Relaxed point defects in MoSeBr (F-43m)

Each is one defect in a periodic cell, named by the atoms that it adds and removes. Nearby atoms may have rearranged, and its site needn't be the most stable one. Unless it was free, the lattice is the bulk crystal's, which may come from another functional.

One interstitial H atom (Br16HMo16Se16, charge -1), loosely relaxed in r2SCAN+rVV10:
49
Lattice="0 10.1672 0 -10.1672 0 0 0 0 10.1672" pbc="T T T"
Mo -1.033 4.109 0.991
Mo -9.199 6.11 0.99
Mo -4.134 1.039 1.108
Mo -6.126 9.215 1.111
Br -1.337 1.349 1.33
Br -3.788 3.788 1.326
Br -6.43 6.424 1.334
Se -1.429 6.504 1.346
Br -8.87 8.875 1.329
Se -8.816 3.724 1.4
Se -6.531 1.441 1.472
Se -3.747 8.832 1.609
Se -3.688 6.369 3.609
Se -1.288 8.772 3.6
Se -8.773 1.426 3.726
Se -6.514 3.689 3.73
Br -3.766 1.344 3.82
Br -1.327 3.77 3.763
Br -8.858 6.406 3.77
Br -6.432 8.845 3.829
Mo -0.996 0.998 4.071
Mo -4.114 4.031 4.091
Mo -6.083 6.076 4.075
Mo -9.119 9.194 4.092
Br -3.649 8.727 5.749
Mo -4.053 6.081 6.003
Mo -1.003 9.13 6.001
Mo -9.192 1.001 6.106
Mo -6.091 4.101 6.109
Br -8.86 3.78 6.419
Br -1.285 6.37 6.358
Br -6.417 1.334 6.455
Se -1.438 1.331 6.464
Se -3.71 3.689 6.492
Se -6.423 6.512 6.468
Se -8.782 8.787 6.495
H -4.232 9.305 7.725
Se -1.412 3.707 8.769
Se -8.794 6.492 8.767
Br -3.777 6.48 8.78
Br -1.397 8.857 8.771
Br -8.891 1.339 8.877
Se -3.727 1.418 8.876
Br -6.425 3.802 8.873
Se -6.508 8.807 8.882
Mo -1.023 6.103 9.134
Mo -9.19 4.103 9.172
Mo -6.12 1.034 9.254
Mo -4.162 9.241 9.345

One interstitial H atom (Br16HMo16Se16, atomic moments summing to 0.9 μB), loosely relaxed in r2SCAN+rVV10:
49
Lattice="0 10.1672 0 -10.1672 0 0 0 0 10.1672" pbc="T T T"
Mo -1.026 4.107 0.992
Mo -9.197 6.101 0.991
Mo -4.069 1.041 1.106
Mo -6.137 9.147 1.112
Br -1.32 1.342 1.322
Br -3.78 3.785 1.323
Br -6.426 6.405 1.328
Br -8.87 8.865 1.324
Se -6.478 1.383 1.443
Se -8.805 3.711 1.39
Se -1.425 6.501 1.354
Se -3.761 8.834 1.634
Se -3.688 6.379 3.617
Se -1.301 8.774 3.61
Se -8.763 1.409 3.714
Se -6.502 3.681 3.719
Br -3.763 1.343 3.818
Br -1.32 3.767 3.758
Br -8.856 6.4 3.767
Br -6.432 8.837 3.825
Mo -0.99 1 4.068
Mo -4.104 4.037 4.091
Mo -6.084 6.071 4.075
Mo -9.126 9.182 4.091
Br -3.657 8.741 5.8
Mo -4.056 6.087 6.011
Mo -1.01 9.14 6.01
Mo -9.186 1.001 6.099
Mo -6.089 4.099 6.101
Br -6.412 1.33 6.447
Br -8.856 3.776 6.413
Br -1.294 6.38 6.37
Se -1.429 1.346 6.459
Se -3.707 3.696 6.491
Se -6.431 6.507 6.468
Se -8.788 8.784 6.494
H -4.293 9.371 7.743
Se -1.413 3.71 8.769
Se -8.798 6.494 8.769
Br -3.792 6.498 8.796
Br -1.42 8.876 8.782
Br -8.889 1.332 8.872
Se -3.744 1.45 8.867
Br -6.424 3.797 8.87
Se -6.527 8.823 8.875
Mo -1.027 6.106 9.139
Mo -6.131 1.043 9.218
Mo -9.191 4.104 9.165
Mo -4.172 9.266 9.365
